Relaxed structures from a DFT study of N on O's site in amorphous In-Ga oxide (In:Ga = 1:1)

They can include metastable forms and reference structures, such as a clean host or a free molecule. Learned potentials proposed many of the starting structures, and made any amorphous part.

A periodic cell (Ga36In36NO107, charge +1), relaxed in r2SCAN:
180
Lattice="13.2056 0 0 0 13.2056 0 0 0 13.2056" pbc="T T T"
Ga 1.763 6.475 0.187
In 10.543 4.633 0.489
In 0.994 3.275 0.609
O 6.364 8.441 0.594
O 7.211 3.407 0.672
Ga 12.494 8.943 0.686
O 4.446 3.189 0.8
Ga 5.805 4.533 0.849
O 9.071 6.313 0.959
Ga 2.456 9.335 1.019
In 6.638 12.729 1
O 2.964 7.565 1.068
O 9.727 2.636 1.216
O 1.541 5.14 1.429
O 11.911 11.015 1.378
O 1.749 11.938 1.428
O 4.598 0.113 1.539
In 11.365 1.452 1.653
O 0.752 9.447 1.739
Ga 7.559 9.4 1.695
O 2.12 1.863 1.819
O 7.828 11.22 1.759
Ga 3.956 1.833 1.986
O 5.431 5.877 1.998
O 9.344 9.078 1.964
In 4.876 7.943 2.081
Ga 10.125 7.273 2.183
O 11.776 8.161 2.184
O 3.806 9.857 2.153
O 11.136 5.48 2.257
O 12.881 2.756 2.437
In 9.867 11.129 2.39
Ga 0.252 11.524 2.439
In 8.093 2.63 2.502
O 10.205 0.007 2.64
O 7.034 0.86 2.655
In 3.635 11.827 2.65
O 12.927 0.073 2.958
Ga 0.883 1.504 3.147
O 6.537 8.855 3.136
O 6.923 4.16 3.374
In 2.2 5.791 3.352
Ga 13.036 8.679 3.459
In 11.879 4.252 3.704
O 4.404 1.774 3.795
O 3.737 4.421 3.846
Ga 5.415 5.324 3.77
O 3.995 7.03 3.829
O 9.35 7.026 3.869
Ga 5.859 0.59 4.038
O 9.567 3.376 4.03
O 0.947 7.359 3.977
O 0.223 10.506 4.037
In 8.498 5.202 4.239
O 2.284 12.357 4.174
O 5.077 12.108 4.266
In 11.217 0.057 4.481
O 10.422 11.119 4.546
O 0.681 4.706 4.577
O 1.664 1.883 4.763
O 6.636 6.498 4.794
Ga 7.108 8.332 4.766
O 11.884 2.378 4.93
O 11.834 8.653 5.001
Ga 3.847 3.188 5.203
O 11.385 5.696 5.264
O 7.609 11.695 5.311
Ga 2.709 0.484 5.421
Ga 10.254 7.699 5.358
O 8.685 8.911 5.52
Ga 1.577 11.073 5.452
O 9.565 0.761 5.593
Ga 10.069 2.526 5.625
In 3.916 8.073 5.593
Ga 5.859 11.089 5.63
O 6.587 1.038 5.652
Ga 12.017 10.499 5.674
O 5.56 3.99 5.784
In 0.113 6.509 5.75
O 5.758 9.213 5.765
O 12.516 12.412 5.797
O 2.84 9.799 5.93
Ga 9.109 10.665 5.896
In 0.469 3.185 6.03
O 3.861 1.6 6.334
O 8.576 5.03 6.286
O 2.22 6.918 6.403
Ga 8.048 0.087 6.452
Ga 6.221 2.526 6.681
O 2.85 3.905 6.74
O 2.156 12.486 6.74
In 6.665 5.64 6.766
O 0.377 10.37 6.765
O 4.761 6.581 7.046
O 10.348 7.28 7.13
O 10.711 10.308 7.102
In 10.544 5.149 7.199
O 7.931 2.635 7.344
O 10.601 3.048 7.27
Ga 3.156 5.641 7.39
O 5.484 11.638 7.371
O 12.961 4.756 7.522
O 13.173 7.674 7.529
O 8.645 11.698 7.542
O 0.483 1.833 7.557
In 1.673 8.931 7.622
In 13.139 13.048 7.662
N 7.968 1.284 8.056
Ga 3.452 2.369 8.081
O 7.265 7.072 8.144
In 3.584 12.011 8.227
O 5.283 2.794 8.293
In 11.378 8.588 8.409
O 11.127 13.184 8.429
O 3.54 8.829 8.595
Ga 10.286 11.564 8.602
In 5.433 7.979 8.721
In 9.95 1.73 8.826
In 7.023 11.269 8.896
In 0.456 6.206 9.036
O 3.562 0.709 9.07
In 13.178 3.171 9.133
O 9.794 5.551 9.098
O 2.512 5.785 9.084
Ga 8.665 7.02 9.332
O 0.99 12.336 9.309
O 2.245 2.936 9.379
In 6.283 1.529 9.649
O 9.6 8.555 9.572
O 1.127 9.483 9.711
O 11.549 10.504 9.665
O 6.415 9.522 9.769
O 11.145 3.259 9.862
O 5.188 6.352 9.963
O 12.289 7.419 9.95
Ga 0.094 10.944 10.13
O 3.871 11.24 10.106
O 8.959 11.472 10.092
O 6.428 12.755 10.162
In 1.858 0.965 10.387
O 13.111 1.507 10.428
O 0.504 4.712 10.501
O 7.366 3.048 10.566
Ga 2.414 4.458 10.599
In 6.379 4.807 10.59
Ga 10.277 4.778 10.649
In 3.005 9.432 10.602
O 9.733 1.099 10.94
O 8.038 6.168 10.896
O 4.328 4.118 11.012
In 9.862 9.763 11.247
In 4.676 12.631 11.435
Ga 8.982 12.716 11.503
O 5.128 1.445 11.596
Ga 4.398 6.537 11.625
In 11.554 2.063 11.653
Ga 12.109 7.271 11.718
O 4.456 8.385 11.668
O 2.662 5.992 11.873
In 6.177 9.611 11.901
O 9.697 3.704 12.012
O 11.022 5.862 11.961
O 0.048 11.443 11.972
O 2.653 13.133 12.005
O 2.187 2.925 12.098
Ga 4.036 2.755 12.209
O 8.178 9.028 12.176
In 8.21 2.369 12.379
O 11.416 8.888 12.404
O 10.076 11.541 12.47
O 5.893 5.734 12.575
O 2.435 10.127 12.568
O 7.88 0.347 12.741
In 7.779 7.035 12.772
O 5.679 11.413 12.794
Ga 1.718 11.812 12.789
O 0.271 7.467 12.968
Ga 11.767 11.963 12.956
O 11.955 0.543 13.119
O 12.24 3.325 13.153

A periodic cell (Ga36In36NO107, charge +1), relaxed in HSE06:
180
Lattice="13.2056 0 0 0 13.2056 0 0 0 13.2056" pbc="T T T"
Ga 1.781 6.484 0.199
In 10.561 4.636 0.476
In 0.997 3.299 0.629
O 6.369 8.46 0.585
O 7.22 3.441 0.667
Ga 12.499 8.901 0.682
O 4.471 3.171 0.795
Ga 5.795 4.545 0.843
O 9.097 6.339 0.926
O 2.979 7.603 1.032
Ga 2.45 9.364 1.01
In 6.646 12.744 0.984
O 9.716 2.639 1.22
O 11.902 11.019 1.392
O 1.744 11.919 1.426
O 1.562 5.159 1.454
O 4.605 0.115 1.555
In 11.343 1.454 1.657
O 0.744 9.43 1.729
Ga 7.558 9.416 1.692
O 7.834 11.234 1.741
O 2.12 1.886 1.838
Ga 3.96 1.837 1.991
O 5.395 5.892 1.981
O 9.336 9.088 1.984
In 4.866 7.965 2.065
O 3.807 9.881 2.133
Ga 10.117 7.271 2.185
O 11.772 8.145 2.182
O 11.116 5.452 2.257
O 12.861 2.744 2.434
In 9.865 11.129 2.402
Ga 0.246 11.516 2.44
In 8.075 2.663 2.497
O 7.034 0.887 2.639
O 10.22 13.203 2.647
In 3.643 11.834 2.658
O 12.931 0.061 2.966
Ga 0.868 1.5 3.142
O 6.537 8.846 3.115
O 6.92 4.207 3.356
In 2.196 5.786 3.388
Ga 13.026 8.667 3.465
In 11.885 4.257 3.703
Ga 5.414 5.366 3.749
O 4.434 1.815 3.788
O 3.976 7.067 3.812
O 3.755 4.466 3.912
O 9.368 7 3.877
Ga 5.868 0.611 4.034
O 9.518 3.369 4.045
O 0.907 7.325 3.989
O 0.235 10.491 4.03
O 5.108 12.12 4.244
O 2.311 12.339 4.19
In 8.488 5.2 4.262
In 11.213 0.041 4.481
O 10.417 11.116 4.546
O 0.682 4.676 4.586
O 1.604 1.847 4.777
O 6.619 6.515 4.796
Ga 7.089 8.346 4.755
O 11.859 2.385 4.912
O 11.81 8.666 4.985
Ga 3.902 3.205 5.237
O 11.401 5.654 5.283
O 7.627 11.694 5.321
Ga 2.671 0.485 5.44
Ga 10.241 7.719 5.358
O 8.671 8.91 5.507
Ga 1.585 11.052 5.452
O 9.579 0.752 5.6
Ga 10.059 2.52 5.619
In 3.911 8.064 5.597
Ga 5.875 11.101 5.608
O 6.598 1.029 5.66
O 5.74 9.23 5.726
Ga 12.015 10.489 5.678
O 5.608 3.977 5.824
In 0.117 6.468 5.772
O 12.499 12.4 5.798
O 2.825 9.767 5.942
Ga 9.113 10.659 5.899
In 0.409 3.155 6.025
O 3.844 1.597 6.318
O 8.554 5.056 6.298
O 2.224 6.891 6.394
Ga 8.064 0.085 6.461
Ga 6.247 2.506 6.705
O 0.375 10.354 6.75
O 2.157 12.461 6.744
O 2.922 3.903 6.782
In 6.652 5.668 6.766
O 4.761 6.601 7.053
O 10.361 7.274 7.117
O 10.706 10.294 7.103
In 10.512 5.148 7.194
O 10.59 3.058 7.257
O 7.949 2.611 7.358
Ga 3.165 5.646 7.407
O 5.502 11.622 7.353
O 12.992 4.739 7.521
O 13.182 7.662 7.525
O 8.644 11.684 7.548
O 0.449 1.827 7.561
In 1.665 8.93 7.628
In 13.119 13.042 7.649
N 8.007 1.294 8.063
Ga 3.459 2.375 8.085
O 7.253 7.069 8.167
In 3.631 12.023 8.19
O 5.3 2.726 8.305
In 11.374 8.564 8.414
O 11.122 13.165 8.424
O 3.526 8.8 8.606
Ga 10.28 11.549 8.606
In 9.987 1.718 8.819
In 5.423 7.975 8.753
In 7.03 11.268 8.892
O 3.501 0.695 9.023
In 0.468 6.195 9.025
In 0.005 3.171 9.144
O 9.798 5.548 9.106
O 2.511 5.784 9.093
O 0.913 12.342 9.308
O 2.257 2.923 9.402
Ga 8.655 7.006 9.351
O 9.612 8.527 9.589
In 6.336 1.533 9.669
O 1.129 9.502 9.706
O 11.533 10.484 9.665
O 6.396 9.542 9.764
O 11.168 3.244 9.852
O 12.318 7.416 9.942
O 5.191 6.343 9.971
Ga 0.071 10.935 10.136
O 3.828 11.262 10.075
O 8.954 11.481 10.099
O 6.367 12.754 10.1
In 1.841 0.909 10.335
O 13.135 1.531 10.453
O 0.508 4.717 10.49
O 7.354 3.057 10.615
Ga 2.413 4.454 10.621
In 6.372 4.812 10.632
Ga 10.316 4.758 10.637
In 3.002 9.453 10.588
O 9.766 1.1 10.934
O 8.02 6.173 10.909
O 4.335 4.122 11.024
In 9.863 9.756 11.246
In 4.659 12.631 11.406
Ga 9.022 12.727 11.508
O 5.094 1.436 11.566
Ga 4.393 6.557 11.622
O 4.465 8.406 11.63
In 11.574 2.064 11.659
Ga 12.119 7.263 11.704
O 11.046 5.846 11.945
O 2.669 6.002 11.882
In 6.179 9.625 11.896
O 9.727 3.696 12.007
O 0.041 11.453 11.975
O 2.635 13.135 11.981
O 2.193 2.991 12.14
Ga 4.03 2.753 12.205
O 8.171 9.032 12.156
In 8.236 2.386 12.404
O 11.425 8.874 12.397
O 10.093 11.531 12.454
O 5.886 5.759 12.583
O 2.432 10.142 12.555
O 7.884 0.362 12.716
In 7.781 7.052 12.771
O 5.696 11.441 12.757
Ga 1.713 11.82 12.785
O 0.268 7.44 12.97
Ga 11.769 11.96 12.974
O 11.916 0.543 13.13
O 12.253 3.327 13.155

A periodic cell (Ga36In36NO107, net moment 1 μB), relaxed in r2SCAN:
180
Lattice="13.2056 0 0 0 13.2056 0 0 0 13.2056" pbc="T T T"
O 12.183 3.315 0.013
Ga 1.815 6.422 0.167
In 10.476 4.615 0.491
In 0.975 3.253 0.642
O 6.367 8.403 0.554
Ga 12.52 8.81 0.622
O 7.116 3.276 0.761
Ga 5.82 4.528 0.824
O 4.372 3.249 0.856
O 9.097 6.362 0.867
O 2.971 7.55 1.036
Ga 2.45 9.309 1.036
In 6.555 12.725 1.009
O 9.638 2.551 1.124
O 11.861 11.021 1.399
O 1.713 11.875 1.434
O 4.535 0.101 1.53
O 1.56 5.117 1.457
In 11.321 1.475 1.638
Ga 7.504 9.42 1.635
O 0.708 9.391 1.701
O 2.122 1.835 1.849
O 9.32 9.173 1.799
O 7.766 11.235 1.755
Ga 3.964 1.835 2.017
O 5.435 5.842 2.016
Ga 10.002 7.444 2.081
In 4.887 7.919 2.051
O 11.766 8.008 2.102
O 3.819 9.875 2.115
In 9.811 11.184 2.332
O 12.894 2.691 2.441
Ga 0.213 11.478 2.433
O 10.766 5.19 2.463
O 10.152 0.043 2.636
In 8.086 2.518 2.55
O 6.985 0.794 2.695
In 3.631 11.818 2.685
O 12.888 0.029 2.951
O 6.543 8.864 3.097
Ga 0.882 1.422 3.16
O 7.174 4.252 3.351
In 2.332 5.788 3.373
Ga 12.991 8.63 3.416
In 12.084 4.218 3.721
O 3.86 7.212 3.737
O 4.457 1.825 3.813
Ga 5.652 5.266 3.772
O 9.309 7.166 3.772
In 8.98 5.121 3.937
O 0.896 7.301 3.898
O 9.613 3.074 3.979
O 3.943 4.518 4.048
O 0.215 10.457 4.014
Ga 5.898 0.659 4.176
O 2.259 12.304 4.185
O 5.034 12.197 4.356
In 11.213 13.143 4.439
O 10.391 11.092 4.491
O 0.836 4.68 4.564
Ga 7.098 8.334 4.735
O 1.606 1.757 4.785
O 6.509 6.578 4.817
O 11.784 8.658 4.926
O 12.025 2.476 5.041
O 11.489 5.681 5.189
Ga 4.157 3.154 5.314
Ga 10.182 7.734 5.321
O 7.593 11.728 5.298
Ga 2.7 0.424 5.446
O 8.654 8.944 5.509
Ga 1.577 11.014 5.462
Ga 10.225 2.426 5.585
In 3.986 8.027 5.59
O 9.691 0.662 5.679
O 6.742 1.24 5.683
In 0.17 6.51 5.706
O 5.764 9.255 5.737
Ga 12.013 10.451 5.651
Ga 5.841 11.113 5.652
O 12.522 12.363 5.791
O 5.8 3.825 5.903
O 2.855 9.752 5.936
Ga 9.093 10.685 5.891
O 8.813 5.307 5.959
In 0.682 3.198 6.076
Ga 8.053 0.103 6.405
O 3.831 1.521 6.362
O 2.257 6.855 6.366
In 6.875 5.648 6.705
O 0.363 10.286 6.736
O 2.926 3.861 6.757
O 2.141 12.423 6.767
O 4.818 6.566 7.034
In 10.584 5.159 7.101
O 10.424 7.33 7.068
O 10.696 10.339 7.07
Ga 6.628 2.703 7.189
O 10.235 3.073 7.255
Ga 3.235 5.623 7.383
O 5.464 11.658 7.394
O 12.944 4.694 7.507
O 0.005 7.636 7.496
O 8.606 11.696 7.544
O 0.449 1.825 7.588
In 1.71 8.889 7.604
In 13.06 13.064 7.659
N 7.926 1.34 7.953
O 7.37 7.248 8.027
Ga 3.405 2.311 8.067
O 7.326 4.22 8.151
In 3.561 11.989 8.263
O 11.048 0.017 8.443
O 5.187 2.7 8.43
In 11.431 8.596 8.387
O 3.546 8.724 8.603
Ga 10.25 11.574 8.594
In 5.485 7.945 8.674
In 9.82 1.754 8.883
In 6.99 11.293 8.915
O 10.078 5.705 9.034
In 0.454 6.163 8.991
In 13.08 3.158 9.148
O 2.519 5.734 9.061
O 3.55 0.67 9.166
Ga 8.758 7.025 9.183
O 0.908 12.381 9.317
O 2.197 2.883 9.377
O 9.656 8.566 9.541
O 11.537 10.523 9.634
O 1.149 9.518 9.665
O 6.349 9.545 9.753
In 5.823 1.487 9.946
O 11.03 3.262 9.858
O 5.324 6.281 9.894
O 12.405 7.478 9.939
In 6.535 4.646 10.048
Ga 0.082 10.939 10.114
O 3.792 11.156 10.122
O 8.916 11.467 10.101
O 6.302 12.739 10.199
In 1.785 0.965 10.426
O 13.043 1.538 10.482
O 0.48 4.699 10.481
Ga 2.389 4.418 10.567
Ga 10.094 4.847 10.632
In 2.997 9.298 10.601
O 7.187 2.826 10.713
O 8.218 5.979 10.741
O 9.689 1.069 10.97
O 4.323 4.083 10.999
In 9.851 9.727 11.237
Ga 4.491 6.315 11.53
In 4.53 12.477 11.54
Ga 8.942 12.687 11.53
O 4.462 8.217 11.606
In 11.465 2.102 11.671
Ga 12.114 7.195 11.667
O 4.904 1.315 11.84
O 2.7 5.916 11.857
In 6.124 9.516 11.87
O 9.615 3.71 12.001
O 11.016 5.812 11.955
O 8.138 8.896 12.036
O 13.185 11.365 11.978
O 2.524 13.049 12.007
O 2.121 2.907 12.115
Ga 3.967 2.808 12.285
O 11.409 8.815 12.376
In 8.177 2.327 12.46
O 5.981 5.669 12.541
O 10.034 11.489 12.485
In 7.763 6.915 12.613
O 2.416 10.059 12.559
O 7.824 0.285 12.759
O 5.647 11.314 12.823
Ga 1.635 11.715 12.8
O 0.284 7.366 12.928
Ga 11.724 11.945 12.968
O 11.895 0.53 13.109

A periodic cell (Ga36In36NO107, net moment 1 μB), relaxed in HSE06:
180
Lattice="13.2056 0 0 0 13.2056 0 0 0 13.2056" pbc="T T T"
O 12.194 3.323 0.011
Ga 1.85 6.404 0.172
In 10.491 4.616 0.491
In 0.977 3.269 0.649
O 6.372 8.427 0.555
Ga 12.549 8.727 0.606
O 7.14 3.33 0.754
Ga 5.809 4.544 0.828
O 4.399 3.233 0.855
O 9.129 6.385 0.855
O 2.998 7.574 0.986
Ga 2.449 9.322 1.017
In 6.558 12.744 0.983
O 9.633 2.554 1.133
O 11.842 11.057 1.425
O 1.701 11.859 1.43
O 4.54 0.096 1.549
O 1.591 5.119 1.476
In 11.306 1.477 1.641
Ga 7.491 9.445 1.649
O 0.703 9.362 1.677
O 7.765 11.257 1.741
O 9.303 9.195 1.83
O 2.121 1.851 1.859
Ga 3.964 1.832 2.02
O 5.425 5.848 2.031
Ga 9.989 7.472 2.087
In 4.878 7.923 2.05
O 11.76 7.998 2.095
O 3.819 9.886 2.089
O 12.881 2.682 2.431
In 9.804 11.198 2.353
Ga 0.202 11.482 2.437
In 8.077 2.551 2.546
O 10.767 5.142 2.469
O 10.168 0.045 2.649
O 6.979 0.829 2.66
In 3.637 11.812 2.685
O 12.899 0.026 2.972
O 6.539 8.85 3.094
Ga 0.873 1.43 3.156
O 7.2 4.29 3.348
In 2.33 5.778 3.411
Ga 12.984 8.622 3.416
In 12.097 4.21 3.722
O 3.815 7.246 3.722
O 4.474 1.843 3.805
Ga 5.669 5.268 3.779
O 9.338 7.148 3.779
O 0.85 7.264 3.904
O 9.577 3.068 4.004
In 9.009 5.114 3.966
O 0.229 10.442 4
O 3.962 4.54 4.085
Ga 5.904 0.66 4.152
O 2.286 12.277 4.197
O 5.066 12.187 4.318
In 11.221 13.134 4.44
O 10.385 11.096 4.494
O 0.84 4.651 4.569
Ga 7.074 8.338 4.742
O 1.576 1.735 4.793
O 6.479 6.589 4.842
O 11.761 8.677 4.906
O 12.023 2.471 5.026
O 11.504 5.627 5.212
Ga 4.182 3.148 5.325
Ga 10.17 7.763 5.326
O 7.61 11.717 5.292
Ga 2.67 0.414 5.454
O 8.639 8.944 5.504
Ga 1.587 10.989 5.46
Ga 10.233 2.421 5.584
In 3.977 8.009 5.589
Ga 5.857 11.118 5.626
O 9.712 0.658 5.676
O 6.74 1.21 5.668
In 0.17 6.477 5.722
O 5.741 9.265 5.71
Ga 12.01 10.446 5.656
O 12.509 12.351 5.799
O 5.829 3.811 5.909
O 2.839 9.712 5.949
Ga 9.094 10.681 5.894
O 8.793 5.328 5.975
In 0.661 3.181 6.079
O 3.81 1.51 6.348
O 2.26 6.812 6.342
Ga 8.064 0.106 6.381
In 6.863 5.664 6.728
O 0.361 10.271 6.718
O 2.958 3.846 6.769
O 2.154 12.395 6.768
O 4.813 6.582 7.049
In 10.558 5.164 7.104
O 10.456 7.325 7.054
O 10.685 10.329 7.071
Ga 6.647 2.714 7.209
O 10.247 3.084 7.245
Ga 3.241 5.612 7.377
O 5.484 11.645 7.369
O 12.981 4.687 7.513
O 0.025 7.627 7.493
O 8.597 11.7 7.543
O 0.411 1.826 7.594
In 1.7 8.899 7.615
In 13.024 13.073 7.651
N 7.982 1.381 7.905
Ga 3.409 2.302 8.063
O 7.351 7.259 8.06
O 7.255 4.255 8.191
In 3.616 12.021 8.224
O 11.032 0.005 8.439
O 5.203 2.61 8.413
In 11.428 8.57 8.397
O 3.519 8.692 8.625
Ga 10.234 11.564 8.594
In 5.467 7.95 8.699
In 9.855 1.758 8.873
In 6.988 11.31 8.913
O 10.023 5.683 9.033
In 0.493 6.153 8.976
O 3.501 0.662 9.147
O 2.541 5.719 9.057
In 13.111 3.17 9.166
Ga 8.725 7.016 9.227
O 0.826 12.392 9.312
O 2.198 2.869 9.378
O 9.672 8.531 9.566
O 11.515 10.503 9.629
O 1.133 9.535 9.667
O 6.329 9.573 9.749
O 11.051 3.263 9.854
O 5.319 6.307 9.937
O 12.417 7.442 9.917
In 5.812 1.526 10.008
In 6.511 4.663 10.095
Ga 0.051 10.94 10.117
O 3.76 11.178 10.078
O 8.904 11.472 10.101
O 6.239 12.763 10.137
In 1.76 0.922 10.382
O 13.058 1.57 10.506
O 0.517 4.713 10.475
Ga 2.426 4.406 10.565
Ga 10.113 4.829 10.628
In 2.985 9.338 10.587
O 7.186 2.846 10.746
O 8.197 5.985 10.778
O 9.713 1.075 10.951
O 4.352 4.006 10.961
In 9.86 9.717 11.24
In 4.511 12.47 11.502
Ga 8.976 12.699 11.523
Ga 4.501 6.409 11.566
Ga 12.128 7.167 11.642
O 4.461 8.287 11.602
In 11.474 2.109 11.676
O 4.886 1.288 11.868
O 11.025 5.797 11.945
O 2.756 5.891 11.875
In 6.144 9.541 11.868
O 9.641 3.698 12.004
O 8.139 8.894 12.022
O 13.171 11.386 11.977
O 2.508 13.041 11.975
O 2.131 2.952 12.145
Ga 3.962 2.797 12.292
O 11.438 8.79 12.361
In 8.189 2.344 12.476
O 2.397 10.074 12.544
O 10.05 11.481 12.455
O 5.963 5.71 12.565
In 7.767 6.929 12.635
O 7.834 0.3 12.733
O 5.658 11.344 12.784
Ga 1.621 11.725 12.797
O 0.296 7.305 12.911
Ga 11.721 11.946 12.987
O 11.854 0.535 13.115

A periodic cell (Ga36In36NO107, charge -1), relaxed in r2SCAN:
180
Lattice="13.2056 0 0 0 13.2056 0 0 0 13.2056" pbc="T T T"
O 12.213 3.299 0.008
Ga 1.809 6.426 0.17
In 10.511 4.62 0.497
In 1.01 3.243 0.621
O 6.354 8.416 0.56
Ga 12.515 8.813 0.623
O 4.414 3.212 0.797
O 7.158 3.326 0.796
Ga 5.817 4.532 0.824
O 9.109 6.376 0.866
O 2.97 7.56 1.02
Ga 2.449 9.319 1.031
In 6.543 12.721 0.996
O 9.656 2.55 1.15
O 11.86 11.017 1.392
O 1.715 11.866 1.417
O 4.532 0.109 1.516
O 1.582 5.109 1.455
In 11.347 1.465 1.624
Ga 7.489 9.434 1.639
O 0.708 9.378 1.707
O 2.143 1.838 1.849
O 9.308 9.196 1.807
O 7.754 11.246 1.773
Ga 3.986 1.845 2.005
O 5.429 5.825 2.045
Ga 9.989 7.472 2.077
In 4.877 7.906 2.05
O 11.755 8.016 2.1
O 3.818 9.879 2.111
In 9.807 11.208 2.342
O 12.922 2.671 2.434
Ga 0.216 11.47 2.424
O 10.792 5.165 2.472
O 10.167 0.059 2.647
In 8.107 2.522 2.581
O 6.983 0.807 2.669
In 3.634 11.825 2.673
O 12.904 0.021 2.94
O 6.529 8.865 3.097
Ga 0.908 1.403 3.164
O 7.22 4.265 3.393
In 2.325 5.771 3.39
Ga 12.986 8.62 3.422
In 12.081 4.138 3.734
O 3.805 7.242 3.722
O 4.485 1.845 3.801
Ga 5.683 5.244 3.794
O 9.318 7.176 3.775
O 0.845 7.254 3.908
O 9.651 3.068 4.002
In 9.046 5.122 3.954
O 0.219 10.452 4.008
O 3.96 4.529 4.08
Ga 5.924 0.667 4.174
O 2.264 12.307 4.171
O 5.022 12.221 4.364
O 10.383 11.123 4.494
In 11.227 13.193 4.457
O 0.841 4.633 4.563
Ga 7.069 8.354 4.744
O 1.64 1.738 4.788
O 6.462 6.607 4.836
O 11.759 8.681 4.906
O 12.034 2.349 5.026
O 11.483 5.576 5.195
Ga 4.183 3.149 5.337
Ga 10.142 7.816 5.316
O 7.566 11.778 5.331
Ga 2.744 0.408 5.452
O 8.628 8.996 5.491
Ga 1.571 11.013 5.451
O 6.788 1.294 5.636
Ga 10.233 2.399 5.614
In 3.979 8.014 5.587
O 9.68 0.646 5.733
In 0.145 6.446 5.722
O 5.742 9.273 5.739
Ga 12.005 10.462 5.65
Ga 5.833 11.135 5.664
O 12.527 12.359 5.789
O 5.814 3.837 5.937
O 2.838 9.734 5.916
Ga 9.078 10.744 5.885
O 8.781 5.313 5.961
In 0.732 3.17 6.09
O 3.869 1.517 6.37
O 2.242 6.834 6.359
Ga 8.014 0.165 6.507
In 6.857 5.663 6.718
O 0.358 10.274 6.725
O 2.149 12.399 6.745
O 2.939 3.845 6.764
O 4.798 6.569 7.047
O 10.429 7.331 7.028
In 10.541 5.167 7.101
O 10.698 10.332 7.066
Ga 6.69 2.712 7.213
O 10.296 3.088 7.258
Ga 3.219 5.606 7.383
O 5.451 11.64 7.413
O 12.991 4.697 7.492
O 13.192 7.621 7.487
O 0.426 1.82 7.602
In 1.694 8.873 7.585
O 8.616 11.671 7.553
In 13.016 13.071 7.664
O 7.37 7.279 8.015
N 7.763 1.282 8.086
Ga 3.486 2.273 8.124
O 7.348 4.263 8.173
In 3.534 11.929 8.26
In 11.41 8.582 8.385
O 11.018 0.027 8.452
O 5.238 2.706 8.511
O 3.541 8.76 8.581
Ga 10.251 11.572 8.6
In 5.474 7.957 8.668
In 9.704 1.767 8.846
In 7.009 11.263 8.906
O 10.084 5.728 9.04
In 0.455 6.162 8.993
O 3.49 0.612 9.112
In 13.039 3.158 9.138
O 2.52 5.744 9.067
Ga 8.718 7.006 9.212
O 0.873 12.367 9.304
O 2.225 2.886 9.377
O 9.644 8.541 9.55
O 11.531 10.503 9.631
O 1.144 9.507 9.654
In 6.243 1.36 9.78
O 10.987 3.251 9.841
O 6.344 9.53 9.76
O 5.354 6.32 9.912
O 12.411 7.485 9.941
In 6.43 4.585 10.023
Ga 0.072 10.921 10.108
O 3.764 11.157 10.145
O 8.94 11.443 10.106
O 6.359 12.6 10.305
In 1.783 0.955 10.381
O 13.051 1.558 10.492
O 0.462 4.688 10.471
Ga 2.372 4.412 10.574
Ga 10.053 4.839 10.633
In 2.987 9.292 10.6
O 7.253 2.874 10.764
O 8.213 5.946 10.755
O 9.667 1.06 10.965
O 4.339 4.175 11.011
In 9.836 9.721 11.237
Ga 4.476 6.309 11.528
In 4.547 12.535 11.495
Ga 8.929 12.678 11.526
O 4.99 1.353 11.648
O 4.446 8.221 11.613
In 11.441 2.102 11.651
Ga 12.103 7.194 11.665
O 2.664 5.945 11.838
O 11.005 5.812 11.948
In 6.098 9.539 11.875
O 9.667 3.685 12.027
O 8.118 8.899 12.039
O 13.187 11.37 11.967
O 2.53 13.084 12.003
O 2.179 2.935 12.1
Ga 4.04 2.784 12.195
O 11.404 8.818 12.374
In 8.198 2.336 12.507
O 10.021 11.482 12.497
O 5.962 5.705 12.576
In 7.754 6.913 12.611
O 2.385 10.054 12.551
O 7.835 0.289 12.778
O 5.586 11.322 12.844
Ga 1.649 11.731 12.778
O 0.263 7.355 12.94
Ga 11.719 11.936 12.956
O 11.884 0.522 13.088
